Relaxed crystal structures

CeRuSi (P4/nmm), relaxed in r2SCAN:
{"group": "P4/nmm", "origin": 2, "cell": {"a": 4.212, "c": 6.901}, "sites": [["Ce", "2c", 0.25, 0.25, 0.6799], ["Si", "2c", 0.25, 0.25, 0.1738], ["Ru", "2a", 0.75, 0.25, 0]]}

CeRuGe (P4/nmm), relaxed in r2SCAN:
{"group": "P4/nmm", "origin": 2, "cell": {"a": 4.293, "c": 6.857}, "sites": [["Ce", "2c", 0.25, 0.25, 0.6892], ["Ge", "2c", 0.25, 0.25, 0.1919], ["Ru", "2a", 0.75, 0.25, 0]]}

CeOsSi (P4/nmm), relaxed in r2SCAN:
{"group": "P4/nmm", "origin": 2, "cell": {"a": 4.215, "c": 6.901}, "sites": [["Ce", "2c", 0.25, 0.25, 0.6819], ["Si", "2c", 0.25, 0.25, 0.1776], ["Os", "2a", 0.75, 0.25, 0]]}

CeOsGe (P4/nmm), relaxed in r2SCAN:
{"group": "P4/nmm", "origin": 2, "cell": {"a": 4.286, "c": 6.883}, "sites": [["Ce", "2c", 0.25, 0.25, 0.6917], ["Ge", "2c", 0.25, 0.25, 0.1971], ["Os", "2a", 0.75, 0.25, 0]]}

CeIrGa (P4/nmm), relaxed in r2SCAN:
{"group": "P4/nmm", "origin": 2, "cell": {"a": 4.275, "c": 7.054}, "sites": [["Ce", "2c", 0.25, 0.25, 0.6902], ["Ga", "2c", 0.25, 0.25, 0.1987], ["Ir", "2a", 0.75, 0.25, 0]]}

CaOsSi (P4/nmm), no spin, relaxed in r2SCAN:
{"group": "P4/nmm", "origin": 2, "cell": {"a": 4.242, "c": 6.748}, "sites": [["Ca", "2c", 0.25, 0.25, 0.6794], ["Si", "2c", 0.25, 0.25, 0.1695], ["Os", "2a", 0.75, 0.25, 0]]}

CaCe2Os3Si3 (P4/nmm), relaxed in r2SCAN:
{"group": "P4/nmm", "origin": 2, "cell": {"a": 4.231, "c": 20.532}, "sites": [["Os", "2a", 0.75, 0.25, 0], ["Os", "4f", 0.75, 0.25, 0.3364], ["Si", "2c", 0.25, 0.25, 0.0595], ["Ce", "2c", 0.25, 0.25, 0.23], ["Si", "2c", 0.25, 0.25, 0.3934], ["Ca", "2c", 0.25, 0.25, 0.5561], ["Si", "2c", 0.25, 0.25, 0.7209], ["Ce", "2c", 0.25, 0.25, 0.8931]]}

MgOsSi (P4/nmm), no spin, relaxed in r2SCAN:
{"group": "P4/nmm", "origin": 2, "cell": {"a": 4.114, "c": 5.952}, "sites": [["Mg", "2c", 0.25, 0.25, 0.6732], ["Si", "2c", 0.25, 0.25, 0.212], ["Os", "2a", 0.75, 0.25, 0]]}

LaOsSi (Pnma), no spin, relaxed in r2SCAN:
{"group": "Pnma", "cell": {"a": 7.492, "b": 4.551, "c": 6.836}, "sites": [["La", "4c", 0.0292, 0.25, 0.1673], ["Os", "4c", 0.3585, 0.25, 0.9263], ["Si", "4c", 0.1813, 0.25, 0.6133]]}
